Relaxed point defects in Mg3Ta4O12F2 (C2/c)

Each is one defect in a periodic cell, named by the atoms that it adds and removes. Nearby atoms may have rearranged, and its site needn't be the most stable one. Unless it was free, the lattice is the bulk crystal's, which may come from another functional.

One interstitial F atom (F17Mg24O96Ta32, charge -1), loosely relaxed in r2SCAN:
169
Lattice="0 -11.4129 0 0.8795 -5.7065 -10.0979 16.5997 2.8532 0.2392" pbc="T T T"
O 6.502 -10.749 -9.987
O 6.7 -5.217 -9.973
O 6.305 -14.18 -9.876
O 11.469 -12.094 -9.897
O 11.486 -6.375 -9.904
O 16.096 -12.01 -9.611
O 16.098 -6.302 -9.609
O 16.32 -9.204 -9.503
O 16.318 -3.5 -9.503
O 4.47 -12.177 -9.366
O 4.252 -9.259 -9.369
O 4.46 -6.401 -9.395
O 4.076 -15.054 -9.316
Mg 10.337 -10.526 -9.167
Mg 10.324 -4.829 -9.191
F 8.974 -14.819 -9.061
Ta 12.571 -13.257 -9.037
F 8.985 -9.119 -9.025
Ta 12.575 -7.549 -9.04
Mg 0.784 -16.198 -8.831
Mg 0.788 -10.488 -8.826
Ta 15.128 -10.391 -8.827
Ta 15.125 -4.686 -8.826
Ta 2.993 -13.266 -8.611
Ta 3.033 -7.518 -8.618
Ta 5.639 -4.531 -8.513
Ta 5.548 -10.388 -8.387
F 9.168 -6.266 -8.4
Mg 7.844 -13.361 -8.275
F 9.211 -11.918 -8.3
Mg 7.793 -7.656 -8.265
O 13.694 -9.266 -8.057
O 13.686 -3.567 -8.056
O 13.855 -12.126 -8.045
O 13.855 -6.416 -8.044
O 1.809 -12.056 -7.931
O 1.82 -6.34 -7.937
O 1.99 -14.834 -7.772
O 2.037 -9.132 -7.807
O 6.39 -12.009 -7.46
O 6.65 -9.211 -7.54
O 11.544 -7.93 -7.453
O 6.395 -6.238 -7.503
O 11.546 -13.64 -7.447
O 11.292 -10.725 -7.364
O 11.256 -5.014 -7.379
O 6.701 -3.502 -7.449
O 15.874 -10.799 -7.085
O 15.881 -5.09 -7.085
O 16.107 -7.893 -6.974
O 16.104 -2.192 -6.973
O 4.07 -13.529 -6.86
O 4.075 -7.805 -6.873
O 4.284 -4.917 -6.887
O 4.226 -10.68 -6.833
Mg 10.101 -6.559 -6.662
Mg 10.124 -12.262 -6.625
F 8.792 -13.684 -6.509
Ta 12.363 -9.54 -6.505
F 8.767 -7.972 -6.535
Ta 12.348 -3.845 -6.511
Ta 14.91 -12.416 -6.3
Mg 0.579 -12.318 -6.307
Ta 14.913 -6.705 -6.302
Mg 0.584 -6.605 -6.305
Ta 2.797 -9.535 -6.071
Ta 2.841 -3.867 -6.079
Ta 5.356 -12.401 -5.871
F 8.939 -10.823 -5.859
Ta 5.383 -6.629 -5.933
F 8.94 -5.12 -5.856
Mg 7.577 -9.408 -5.747
Mg 7.591 -3.702 -5.686
O 13.638 -10.683 -5.515
O 13.472 -7.823 -5.53
O 13.634 -4.976 -5.518
O 13.466 -2.122 -5.531
O 1.597 -10.733 -5.41
O 1.617 -5.044 -5.41
O 1.837 -13.656 -5.287
O 1.839 -7.937 -5.275
O 6.449 -7.831 -5.055
O 6.451 -2.141 -4.987
O 6.157 -10.777 -4.923
O 11.323 -9.162 -4.923
O 11.035 -6.376 -4.853
O 6.168 -5.074 -4.898
O 11.321 -3.461 -4.923
O 11.045 -12.074 -4.83
O 15.661 -6.299 -4.561
O 15.661 -0.598 -4.56
O 15.893 -9.21 -4.457
O 15.892 -3.501 -4.455
O 4.01 -6.41 -4.352
O 4.019 -12.127 -4.318
O 3.853 -9.271 -4.318
O 3.852 -3.584 -4.312
Mg 9.87 -10.531 -4.127
Mg 9.884 -4.836 -4.122
F 8.534 -9.118 -4.037
Ta 12.131 -7.544 -3.988
F 8.56 -3.409 -3.965
Ta 12.134 -1.845 -3.982
Mg 0.351 -10.496 -3.787
Ta 14.692 -10.391 -3.778
Mg 0.358 -4.792 -3.791
Ta 14.693 -4.684 -3.777
Ta 2.589 -1.851 -3.555
Ta 2.623 -7.521 -3.526
Ta 5.127 -10.414 -3.329
F 8.694 -6.259 -3.326
Ta 5.122 -4.765 -3.29
F 8.707 -0.569 -3.339
Mg 7.361 -7.696 -3.23
Mg 7.352 -1.991 -3.173
O 13.249 -9.275 -3.011
O 13.417 -6.413 -2.998
O 13.25 -3.565 -3.007
O 13.414 -0.711 -2.993
O 1.38 -12.071 -2.888
O 1.38 -6.355 -2.881
O 1.595 -9.149 -2.78
O 1.59 -3.454 -2.763
O 6.218 -9.225 -2.474
O 6.23 -3.568 -2.469
O 11.117 -7.931 -2.401
O 5.894 -6.395 -2.392
O 11.098 -2.236 -2.4
O 5.93 -0.626 -2.403
O 10.815 -10.725 -2.326
O 10.838 -5.041 -2.331
O 15.437 -5.093 -2.036
O 15.438 0.611 -2.036
O 15.654 -7.9 -1.944
O 15.666 -2.187 -1.934
O 3.796 -10.681 -1.774
O 3.63 -7.836 -1.787
O 3.767 -5.009 -1.785
O 3.623 -2.156 -1.808
F 8.463 -8.156 -1.6
Mg 9.637 -6.585 -1.597
Mg 9.66 -0.863 -1.608
Ta 11.909 -9.553 -1.466
Ta 11.91 -3.856 -1.466
F 8.311 -2.262 -1.443
Ta 14.468 -6.712 -1.255
Mg 0.122 -6.599 -1.265
Ta 14.47 -1.006 -1.251
Mg 0.12 -0.91 -1.267
Ta 2.332 -9.568 -1.042
Ta 2.366 -3.878 -1.032
F 8.588 -5.035 -0.85
Ta 4.914 -1.034 -0.801
F 8.5 0.567 -0.817
Mg 7.146 -9.427 -0.681
Ta 5.026 -6.858 -0.683
Mg 7.144 -3.747 -0.661
O 13.028 -7.83 -0.484
O 13.192 -4.982 -0.469
O 13.03 -2.125 -0.486
O 13.193 0.727 -0.472
O 1.106 -10.747 -0.392
O 1.347 -7.941 -0.254
O 1.146 -5.043 -0.346
O 1.379 -2.237 -0.246
F 7.012 -6.923 -0.144
O 5.978 -2.241 0.045
O 10.884 -9.171 0.125
O 10.89 -3.463 0.125

One interstitial O atom (F16Mg24O97Ta32, charge -2), loosely relaxed in r2SCAN:
169
Lattice="0 -11.4129 0 0.8795 -5.7065 -10.0979 16.5997 2.8532 0.2392" pbc="T T T"
O 6.621 -10.797 -9.985
O 6.602 -5.107 -9.998
O 11.417 -12.105 -9.88
O 11.476 -6.388 -9.909
O 16.165 -11.927 -9.587
O 16.106 -6.234 -9.618
O 16.31 -9.156 -9.485
O 4.3 -14.986 -9.382
O 4.465 -12.121 -9.385
O 4.306 -9.285 -9.395
O 4.393 -6.415 -9.374
Mg 10.324 -10.538 -9.188
Mg 10.335 -4.847 -9.182
F 8.999 -14.834 -9.054
F 8.981 -9.127 -9.052
Ta 12.543 -13.267 -9.037
Ta 12.581 -7.541 -9.027
O 0.774 -7.012 -8.859
Ta 15.407 -4.498 -8.875
Mg 0.769 -16.231 -8.844
Mg 0.772 -10.45 -8.84
Ta 15.124 -10.375 -8.846
Ta 3.022 -13.231 -8.596
Ta 2.743 -7.358 -8.573
F 9.144 -11.97 -8.38
Ta 5.565 -10.394 -8.414
F 9.164 -6.281 -8.39
Ta 5.601 -4.708 -8.404
Mg 7.817 -13.394 -8.254
Mg 7.813 -7.697 -8.257
O 13.847 -12.134 -8.061
O 13.678 -9.269 -8.057
O 13.753 -3.56 -8.069
O 1.833 -12.014 -7.955
O 13.836 -6.435 -8.044
O 1.986 -14.79 -7.857
O 2.035 -9.083 -7.822
O 6.723 -3.544 -7.559
O 6.381 -12.032 -7.464
O 6.672 -9.242 -7.532
O 11.522 -7.947 -7.457
O 6.409 -6.345 -7.483
O 2.242 -5.868 -7.478
O 11.544 -13.666 -7.442
O 11.255 -10.732 -7.374
O 11.289 -5.036 -7.381
O 15.862 -10.802 -7.09
O 16.117 -7.873 -6.99
O 15.781 -5.052 -6.992
O 16.104 -2.206 -7.001
O 4.077 -13.561 -6.898
O 4.241 -10.681 -6.862
O 4.019 -7.791 -6.888
O 4.415 -4.924 -6.781
Mg 10.125 -12.289 -6.656
Mg 10.13 -6.577 -6.653
F 8.775 -13.693 -6.511
Ta 12.347 -9.551 -6.51
F 8.774 -7.992 -6.515
Ta 12.431 -3.884 -6.543
Mg 0.571 -12.331 -6.355
Ta 14.898 -12.418 -6.319
Ta 14.894 -6.687 -6.336
Ta 2.735 -4.065 -6.199
Ta 2.836 -9.535 -6.096
Mg 17.124 -3.73 -6.017
Ta 5.344 -12.446 -5.892
F 8.946 -10.847 -5.862
Ta 5.349 -6.718 -5.91
F 8.959 -5.133 -5.878
Mg 7.59 -9.442 -5.727
Mg 7.599 -3.736 -5.725
O 1.627 -10.744 -5.467
O 13.628 -10.707 -5.533
O 13.459 -7.85 -5.533
O 13.595 -5.022 -5.461
O 13.482 -2.139 -5.544
O 1.833 -13.739 -5.377
O 1.807 -7.952 -5.277
O 1.51 -5.031 -5.254
O 6.43 -7.904 -5.03
O 11.351 -3.483 -4.951
O 6.443 -2.198 -5.022
O 6.164 -10.821 -4.936
O 11.325 -9.192 -4.923
O 6.209 -5.137 -4.909
O 11.044 -12.111 -4.841
O 11.052 -6.397 -4.839
O 15.657 -6.336 -4.567
O 15.636 -0.622 -4.57
O 15.906 -9.251 -4.507
O 4.02 -12.166 -4.356
O 3.824 -3.648 -4.416
O 15.857 -3.554 -4.373
O 3.855 -9.287 -4.349
O 4.011 -6.439 -4.343
Mg 9.908 -10.547 -4.123
Mg 9.917 -4.843 -4.143
F 8.542 -9.145 -3.991
Ta 12.155 -7.562 -3.966
F 8.563 -3.428 -3.991
Ta 12.132 -1.895 -3.997
Mg 0.381 -10.51 -3.869
Ta 14.691 -10.397 -3.797
Ta 14.695 -4.785 -3.694
Ta 2.572 -1.932 -3.648
Ta 2.575 -7.544 -3.546
Mg 16.885 -1.952 -3.475
F 8.718 -6.286 -3.358
Ta 5.116 -4.71 -3.38
Ta 5.135 -10.454 -3.346
F 8.711 -0.58 -3.347
Mg 7.356 -7.694 -3.221
Mg 7.352 -1.989 -3.201
O 1.41 -12.115 -2.968
O 13.256 -9.293 -3.001
O 13.246 -3.606 -2.986
O 13.412 -0.728 -2.994
O 13.444 -6.502 -2.929
O 1.632 -9.181 -2.773
O 1.362 -6.398 -2.833
O 1.612 -3.485 -2.778
O 6.221 -9.26 -2.5
O 6.22 -3.545 -2.509
O 11.059 -7.991 -2.438
O 5.942 -6.339 -2.421
O 11.101 -2.262 -2.409
O 5.919 -0.628 -2.392
O 10.833 -10.755 -2.315
O 10.825 -5.052 -2.321
O 15.755 -7.885 -2.091
O 15.459 0.607 -2.065
O 15.434 -5.178 -1.967
O 3.675 -2.17 -1.885
O 15.639 -2.185 -1.875
O 3.785 -10.699 -1.799
O 3.639 -7.852 -1.809
O 3.811 -4.997 -1.811
Mg 9.667 -6.589 -1.62
Mg 9.678 -0.881 -1.616
F 8.312 -7.993 -1.481
Ta 11.922 -3.885 -1.45
F 8.317 -2.282 -1.47
Ta 11.914 -9.568 -1.435
Mg 0.141 -0.873 -1.323
Ta 14.431 -0.975 -1.245
Ta 14.531 -6.919 -1.142
Ta 2.37 -9.564 -1.023
Ta 2.372 -3.839 -1.009
Mg 16.693 -3.773 -0.987
Ta 4.92 -6.698 -0.832
F 8.488 -5.127 -0.836
Ta 4.836 -1.031 -0.802
F 8.495 0.565 -0.826
Mg 7.144 -9.439 -0.685
Mg 7.134 -3.719 -0.693
O 12.843 -7.771 -0.566
O 13.022 -2.121 -0.482
O 13.251 0.777 -0.454
O 1.149 -5.022 -0.351
O 13.189 -5.002 -0.444
O 1.492 -2.202 -0.358
O 1.163 -10.766 -0.343
O 1.404 -7.949 -0.253
O 6.011 -7.88 0.031
O 5.978 -2.181 0.038
O 10.858 -9.2 0.14
O 15.015 -8.696 0.136
O 10.881 -3.474 0.121

One interstitial O atom (F16Mg24O97Ta32, charge -1, atomic moments summing to 0.9 μB), loosely relaxed in r2SCAN:
169
Lattice="0 -11.4129 0 0.8795 -5.7065 -10.0979 16.5997 2.8532 0.2392" pbc="T T T"
O 6.598 -10.785 -9.982
O 6.592 -5.102 -9.982
O 11.439 -12.089 -9.893
O 11.481 -6.381 -9.91
O 16.136 -11.965 -9.608
O 16.138 -6.214 -9.616
O 16.312 -9.18 -9.496
O 4.289 -14.989 -9.381
O 4.454 -12.122 -9.382
O 4.262 -9.261 -9.381
O 4.403 -6.437 -9.382
Mg 10.326 -10.534 -9.189
Mg 10.331 -4.842 -9.187
Ta 12.548 -13.261 -9.05
F 8.987 -14.84 -9.04
F 8.981 -9.127 -9.043
Ta 12.589 -7.53 -9.034
Mg 0.77 -10.489 -8.843
Ta 15.118 -10.386 -8.843
O 0.916 -6.97 -8.817
Ta 15.314 -4.548 -8.847
Mg 17.367 -13.37 -8.623
Ta 3.024 -13.25 -8.604
Ta 2.852 -7.523 -8.64
F 9.147 -11.975 -8.389
Ta 5.556 -10.392 -8.404
F 9.157 -6.28 -8.395
Ta 5.579 -4.714 -8.393
Mg 7.81 -7.693 -8.25
Mg 7.811 -13.394 -8.248
O 13.853 -12.137 -8.062
O 13.688 -9.266 -8.062
O 13.867 -6.407 -8.061
O 13.728 -3.574 -8.073
O 1.819 -12.057 -7.95
O 2.018 -14.848 -7.833
O 2.047 -9.159 -7.822
O 11.545 -13.66 -7.453
O 6.376 -12.023 -7.464
O 6.663 -9.241 -7.53
O 11.541 -7.935 -7.461
O 6.384 -6.337 -7.47
O 2.199 -6.096 -7.492
O 6.68 -3.539 -7.544
O 11.257 -10.728 -7.381
O 11.276 -5.035 -7.386
O 15.873 -10.812 -7.099
O 16.116 -7.879 -6.99
O 15.815 -5.055 -7.001
O 16.117 -2.216 -7.01
O 4.072 -13.558 -6.878
O 4.239 -10.697 -6.852
O 4.058 -7.853 -6.882
O 4.303 -4.961 -6.807
Mg 10.119 -12.282 -6.662
Mg 10.121 -6.575 -6.66
F 8.769 -13.691 -6.515
Ta 12.348 -9.55 -6.518
F 8.768 -7.987 -6.515
Ta 12.397 -3.872 -6.541
Ta 14.908 -12.431 -6.325
Mg 0.56 -12.322 -6.342
Ta 14.897 -6.695 -6.327
Mg 0.548 -6.599 -6.251
Ta 2.832 -9.555 -6.074
Ta 2.758 -3.936 -6.111
Ta 5.351 -12.432 -5.883
F 8.944 -10.841 -5.869
Ta 5.334 -6.735 -5.897
F 8.951 -5.13 -5.881
Mg 7.593 -9.436 -5.725
Mg 7.597 -3.731 -5.725
O 13.631 -10.705 -5.541
O 13.463 -7.843 -5.538
O 13.603 -5.007 -5.484
O 13.482 -2.138 -5.549
O 1.618 -10.755 -5.441
O 1.839 -13.682 -5.337
O 1.818 -7.965 -5.273
O 1.538 -5.004 -5.289
O 6.432 -7.898 -5.017
O 6.447 -2.187 -5.015
O 11.046 -12.103 -4.852
O 6.168 -10.811 -4.93
O 11.324 -9.186 -4.931
O 6.185 -5.119 -4.932
O 11.339 -3.475 -4.949
O 11.044 -6.393 -4.849
O 15.655 -6.321 -4.568
O 15.645 -0.615 -4.58
O 15.899 -9.238 -4.496
O 3.85 -3.599 -4.378
O 15.866 -3.53 -4.401
O 4.023 -12.147 -4.34
O 3.858 -9.287 -4.334
O 4.011 -6.434 -4.336
Mg 9.904 -10.545 -4.131
Mg 9.906 -4.841 -4.144
F 8.545 -9.14 -3.99
Ta 12.14 -7.56 -3.975
F 8.559 -3.427 -3.992
Ta 12.132 -1.88 -4.001
Mg 0.364 -10.502 -3.85
Ta 14.685 -10.395 -3.803
Ta 14.684 -4.747 -3.735
Ta 2.584 -1.878 -3.594
Ta 2.579 -7.545 -3.542
Mg 16.89 -1.945 -3.497
F 8.715 -6.281 -3.356
Ta 5.139 -4.71 -3.376
Ta 5.146 -10.443 -3.339
F 8.717 -0.575 -3.348
Mg 7.367 -7.695 -3.212
Mg 7.367 -1.987 -3.2
O 13.253 -9.288 -3.007
O 13.427 -6.464 -2.959
O 13.245 -3.588 -3.001
O 13.418 -0.725 -2.998
O 1.397 -12.085 -2.928
O 1.364 -6.384 -2.851
O 1.623 -9.172 -2.771
O 1.616 -3.48 -2.794
O 6.226 -9.251 -2.484
O 6.233 -3.544 -2.499
O 11.07 -7.974 -2.432
O 5.948 -6.334 -2.415
O 11.105 -2.246 -2.411
O 5.932 -0.625 -2.39
O 10.833 -10.745 -2.323
O 10.822 -5.037 -2.326
O 15.726 -7.869 -2.065
O 15.45 0.611 -2.07
O 15.421 -5.146 -1.996
O 3.669 -2.164 -1.864
O 15.648 -2.178 -1.888
O 3.79 -10.701 -1.798
O 3.636 -7.848 -1.804
O 3.815 -5.003 -1.817
Mg 9.667 -6.58 -1.621
Mg 9.677 -0.871 -1.616
F 8.317 -7.986 -1.471
Ta 11.916 -3.869 -1.458
F 8.322 -2.276 -1.464
Ta 11.92 -9.569 -1.443
Ta 14.505 -6.84 -1.2
Ta 14.442 -0.971 -1.249
Mg 16.706 1.982 -1.071
Ta 2.367 -9.572 -1.029
Ta 2.368 -3.88 -1.047
Mg 16.69 -3.774 -1.006
Ta 4.922 -6.7 -0.828
F 8.49 -5.125 -0.831
Ta 4.865 -1.023 -0.803
F 8.495 0.572 -0.826
Mg 7.148 -9.431 -0.675
Mg 7.144 -3.715 -0.683
O 12.894 -7.781 -0.555
O 13.191 -4.997 -0.461
O 13.037 -2.12 -0.483
O 1.152 -10.758 -0.356
O 1.15 -5.047 -0.36
O 1.459 -2.246 -0.391
O 13.215 0.738 -0.448
O 1.391 -7.958 -0.25
O 6.007 -7.876 0.041
O 5.984 -2.184 0.046
O 10.863 -9.185 0.128
O 10.888 -3.46 0.119
O 15.056 2.566 0.195

One interstitial Mg atom (F16Mg25O96Ta32, charge +1, atomic moments summing to 0.8 μB), loosely relaxed in r2SCAN:
169
Lattice="0 -11.4129 0 0.8795 -5.7065 -10.0979 16.5997 2.8532 0.2392" pbc="T T T"
O 6.587 -10.836 -9.941
O 11.462 -6.49 -9.916
O 6.612 -5.109 -9.939
O 16.11 -12.024 -9.659
O 16.088 -6.291 -9.622
O 16.347 -9.204 -9.528
Mg 10.115 -7.85 -9.491
O 16.339 -3.484 -9.519
O 4.284 -14.985 -9.375
O 4.451 -12.147 -9.358
O 4.287 -9.288 -9.365
O 4.467 -6.435 -9.35
Mg 10.346 -10.733 -9.204
Mg 10.438 -4.791 -9.243
F 8.988 -14.907 -9.016
Ta 12.601 -13.276 -9.048
F 8.95 -9.243 -8.985
Ta 15.187 -10.436 -8.874
Ta 12.793 -7.586 -8.944
Mg 0.773 -16.205 -8.838
Ta 15.149 -4.67 -8.844
Ta 3 -13.259 -8.594
Mg 17.368 -7.637 -8.607
Ta 3.01 -7.544 -8.592
F 9.115 -6.481 -8.525
F 9.151 -12.056 -8.403
Ta 5.524 -10.459 -8.366
Ta 5.551 -4.695 -8.373
Mg 7.804 -13.447 -8.225
O 13.7 -9.305 -8.197
O 13.862 -12.124 -8.078
Mg 7.557 -7.684 -8.122
O 13.68 -3.569 -8.082
O 13.871 -6.341 -8.014
O 1.807 -12.063 -7.93
O 1.812 -6.356 -7.923
O 2.034 -14.866 -7.809
O 2.045 -9.159 -7.81
O 11.304 -7.932 -7.621
O 11.538 -13.659 -7.482
O 6.611 -9.286 -7.484
O 6.647 -3.536 -7.498
O 6.369 -12.057 -7.427
O 11.26 -10.735 -7.423
O 6.347 -6.298 -7.401
O 11.217 -5.032 -7.398
O 15.887 -10.791 -7.112
O 15.899 -5.073 -7.096
O 16.103 -7.875 -6.995
O 16.098 -2.167 -6.99
O 4.057 -13.55 -6.844
O 4.213 -10.716 -6.823
O 4.059 -7.834 -6.839
O 4.22 -4.98 -6.826
Mg 10.113 -12.288 -6.656
Ta 12.335 -9.479 -6.636
Mg 10.068 -6.562 -6.627
F 8.763 -13.7 -6.487
F 8.685 -7.959 -6.514
Ta 12.335 -3.865 -6.536
Ta 14.887 -12.401 -6.314
Ta 14.954 -6.672 -6.262
Ta 2.792 -9.563 -6.066
Mg 17.146 -9.453 -6.077
Ta 2.791 -3.851 -6.065
Mg 17.145 -3.73 -6.067
F 8.933 -10.827 -5.896
F 8.905 -5.124 -5.884
Ta 5.344 -12.432 -5.84
Ta 5.309 -6.699 -5.812
Mg 7.558 -9.452 -5.689
Mg 7.576 -3.71 -5.689
O 13.63 -10.657 -5.559
O 13.441 -7.793 -5.633
O 13.459 -2.134 -5.562
O 13.641 -4.972 -5.534
O 1.589 -10.746 -5.399
O 1.59 -5.036 -5.393
O 1.822 -13.649 -5.279
O 1.821 -7.945 -5.283
O 11.325 -9.135 -4.968
O 6.415 -7.884 -4.985
O 11.312 -3.465 -4.958
O 6.436 -2.184 -4.965
O 11.032 -12.085 -4.868
O 6.157 -10.811 -4.906
O 11.028 -6.348 -4.872
O 6.154 -5.085 -4.893
O 15.655 -0.588 -4.584
O 15.881 -9.187 -4.48
O 15.684 -6.287 -4.546
O 15.876 -3.49 -4.459
O 4.019 -12.131 -4.292
O 3.849 -9.275 -4.322
O 4.003 -6.406 -4.281
O 3.852 -3.565 -4.316
Mg 9.926 -10.497 -4.2
Mg 9.887 -4.821 -4.141
F 8.543 -9.132 -3.989
Ta 12.116 -7.557 -4.047
Ta 12.135 -1.842 -4.02
F 8.548 -3.412 -3.938
Mg 0.34 -10.508 -3.784
Ta 14.668 -10.38 -3.836
Ta 14.661 -4.655 -3.776
Mg 16.924 -1.925 -3.55
Ta 2.559 -7.549 -3.54
Ta 2.576 -1.839 -3.539
F 8.709 -6.279 -3.363
Ta 5.124 -10.412 -3.325
Ta 5.13 -4.687 -3.314
F 8.73 -0.583 -3.344
Mg 7.367 -7.693 -3.186
Mg 7.373 -1.966 -3.172
O 13.272 -9.231 -3.041
O 13.426 -6.413 -3.045
O 13.223 -3.557 -3.022
O 13.405 -0.702 -3.027
O 1.379 -12.062 -2.872
O 1.368 -6.355 -2.876
O 1.603 -9.164 -2.76
O 1.608 -3.451 -2.757
O 6.224 -9.242 -2.466
O 6.251 -3.514 -2.454
O 10.866 -10.666 -2.405
O 11.118 -7.911 -2.436
O 5.947 -6.31 -2.374
O 11.095 -2.221 -2.434
O 5.963 -0.615 -2.368
O 10.807 -5.006 -2.339
O 15.43 0.62 -2.073
O 15.432 -5.082 -2.049
O 15.675 -7.894 -1.948
O 15.665 -2.18 -1.948
O 3.805 -10.703 -1.772
O 3.626 -7.849 -1.802
O 3.805 -4.982 -1.775
O 3.641 -2.133 -1.79
Mg 9.688 -6.591 -1.659
Mg 9.812 -0.76 -1.728
Ta 11.959 -9.519 -1.5
F 8.333 -7.99 -1.457
Ta 11.886 -3.837 -1.459
Ta 14.458 -6.711 -1.314
Mg 0.113 -6.599 -1.274
Ta 14.467 -0.983 -1.292
F 8.438 -2.212 -1.22
Ta 2.356 -9.578 -1.021
Ta 2.36 -3.862 -1.018
Mg 16.706 1.943 -1.039
Ta 4.908 -6.74 -0.805
F 8.481 -5.138 -0.825
Ta 4.921 -1.008 -0.795
F 8.553 0.571 -0.836
Mg 7.168 -9.446 -0.667
Mg 7.028 -3.846 -0.657
O 13.044 -7.839 -0.511
O 13.175 -4.976 -0.505
O 13.034 -2.125 -0.529
O 13.201 0.736 -0.487
O 1.161 -10.764 -0.351
O 1.159 -5.047 -0.352
O 1.38 -7.96 -0.24
O 1.385 -2.247 -0.235
O 10.908 -9.179 0.083
O 6.003 -7.91 0.058
O 10.617 -6.436 0.14
O 10.756 -3.451 0.09
O 6.022 -2.2 0.073

One interstitial Ta atom (F16Mg24O96Ta33, charge +5), loosely relaxed in r2SCAN:
169
Lattice="0 -11.4129 0 0.8795 -5.7065 -10.0979 16.5997 2.8532 0.2392" pbc="T T T"
O 6.611 -10.77 -9.986
O 6.627 -5.065 -9.973
O 11.508 -12.069 -9.912
O 16.171 -12.088 -9.666
O 16.179 -6.478 -9.547
O 16.366 -3.56 -9.513
O 4.297 -14.934 -9.366
O 4.454 -12.119 -9.379
O 4.285 -9.249 -9.37
O 16.336 -9.228 -9.379
O 4.468 -6.361 -9.401
Mg 10.307 -10.547 -9.183
Mg 10.264 -4.793 -9.185
Ta 12.555 -13.278 -9.073
Ta 12.337 -7.512 -9.075
F 8.996 -14.781 -9.029
F 9.016 -9.102 -9.038
Mg 0.839 -16.255 -8.825
Ta 15.143 -10.699 -8.815
Ta 1.055 -10.474 -8.809
Mg 14.982 -7.916 -8.816
Ta 15.104 -4.648 -8.82
Ta 3.15 -13.363 -8.639
Ta 3.126 -7.47 -8.627
F 9.176 -11.962 -8.402
Ta 5.617 -10.392 -8.386
F 9.152 -6.243 -8.383
Ta 5.632 -4.685 -8.362
Mg 7.836 -13.363 -8.24
Mg 7.847 -7.685 -8.242
O 13.774 -9.303 -8.096
O 13.85 -6.489 -8.084
O 13.91 -12.151 -8.047
O 1.834 -12.026 -7.981
O 13.723 -3.566 -8.05
O 1.851 -6.391 -7.914
O 2.055 -14.852 -7.804
O 2.029 -9.197 -7.828
O 11.568 -13.662 -7.459
O 6.396 -12.005 -7.457
O 6.681 -9.211 -7.525
O 6.39 -6.305 -7.464
O 6.687 -3.493 -7.512
O 11.33 -10.743 -7.404
O 11.505 -7.945 -7.443
O 11.303 -5.049 -7.41
O 15.925 -10.851 -7.071
O 16.135 -7.791 -7.14
O 15.883 -5.106 -7.103
O 16.131 -2.215 -6.973
O 4.08 -13.525 -6.86
O 4.233 -10.66 -6.86
O 4.067 -7.86 -6.87
O 4.247 -4.975 -6.868
Mg 10.103 -12.246 -6.672
Mg 10.073 -6.54 -6.638
F 8.793 -13.665 -6.508
Ta 12.4 -9.571 -6.54
F 8.772 -7.96 -6.503
Ta 12.339 -3.849 -6.532
Mg 0.587 -12.382 -6.277
Mg 0.596 -6.614 -6.295
Ta 14.937 -12.481 -6.235
Ta 14.88 -6.604 -6.177
Ta 2.829 -3.879 -6.062
Ta 5.396 -12.398 -5.862
F 8.974 -10.798 -5.905
Ta 2.912 -9.553 -5.948
Ta 5.377 -6.703 -5.862
F 8.967 -5.098 -5.874
Mg 7.63 -9.402 -5.727
Mg 7.645 -3.686 -5.723
O 13.504 -7.828 -5.563
O 1.619 -10.748 -5.464
O 13.682 -10.699 -5.526
O 13.691 -5.02 -5.545
O 13.483 -2.163 -5.518
O 1.619 -5.051 -5.387
O 1.843 -13.656 -5.296
O 1.861 -7.955 -5.286
O 11.376 -9.186 -4.953
O 6.445 -7.88 -5.002
O 6.193 -5.084 -4.952
O 6.46 -2.17 -5.006
O 11.044 -12.089 -4.874
O 6.187 -10.778 -4.936
O 11.063 -6.374 -4.86
O 11.34 -3.496 -4.928
O 15.898 -9.159 -4.518
O 15.722 -6.29 -4.54
O 15.697 -0.592 -4.534
O 15.897 -3.494 -4.436
O 4.039 -12.106 -4.329
O 3.879 -9.27 -4.291
O 4.031 -6.409 -4.336
O 3.863 -3.553 -4.328
Mg 9.889 -10.528 -4.163
Mg 9.88 -4.843 -4.125
F 8.579 -9.107 -3.993
Ta 12.113 -7.574 -4.009
F 8.581 -3.408 -3.982
Ta 12.086 -1.87 -4.013
Mg 0.403 -10.502 -3.79
Ta 14.718 -10.349 -3.821
Mg 0.373 -4.786 -3.768
Ta 14.688 -4.648 -3.737
Ta 2.625 -1.817 -3.592
Ta 2.603 -7.495 -3.532
F 8.743 -6.266 -3.352
Ta 5.191 -4.694 -3.367
F 8.715 -0.547 -3.393
Ta 5.212 -10.413 -3.32
Mg 7.415 -7.68 -3.207
Mg 7.412 -1.992 -3.215
O 13.288 -9.285 -3.006
O 13.451 -6.434 -3.037
O 13.266 -3.557 -2.978
O 13.427 -0.728 -3.037
O 1.413 -12.063 -2.902
O 1.619 -9.141 -2.778
O 1.388 -6.328 -2.846
O 1.619 -3.43 -2.753
O 6.256 -9.21 -2.47
O 6.239 -3.511 -2.482
O 10.854 -10.736 -2.357
O 11.134 -7.954 -2.405
O 5.963 -6.306 -2.415
O 11.13 -2.23 -2.387
O 5.981 -0.617 -2.41
O 10.861 -5.034 -2.326
O 15.468 0.597 -2.05
O 15.69 -7.95 -1.976
O 15.449 -5.121 -2.032
O 15.66 -2.215 -1.886
O 3.831 -10.685 -1.803
O 3.636 -7.818 -1.81
O 3.815 -4.963 -1.806
O 3.63 -2.149 -1.77
Mg 9.605 -0.799 -1.662
Mg 9.661 -6.554 -1.611
Ta 11.928 -9.572 -1.485
F 8.344 -7.955 -1.459
Ta 11.92 -3.861 -1.464
F 8.337 -2.249 -1.473
Ta 14.443 -0.954 -1.407
Ta 14.468 -6.784 -1.343
Mg 0.116 -6.686 -1.301
Mg 0.173 -0.909 -1.267
Ta 2.39 -9.573 -1.068
Ta 2.501 -3.751 -1.098
F 8.474 0.633 -0.851
Ta 4.952 -6.684 -0.827
F 8.523 -5.107 -0.832
Ta 4.983 -0.958 -0.812
Mg 7.177 -9.36 -0.67
Mg 7.19 -3.693 -0.682
O 13.066 -7.847 -0.479
O 13.224 -4.991 -0.468
O 13.254 0.688 -0.471
O 1.197 -10.754 -0.366
O 13.052 -2.069 -0.402
O 1.161 -5.005 -0.317
O 1.396 -7.95 -0.238
O 1.389 -2.264 -0.207
O 10.912 -9.172 0.113
O 6.001 -7.862 0.061
O 10.858 -3.432 0.114
O 6.016 -2.158 0.057
O 10.497 -0.591 0.135
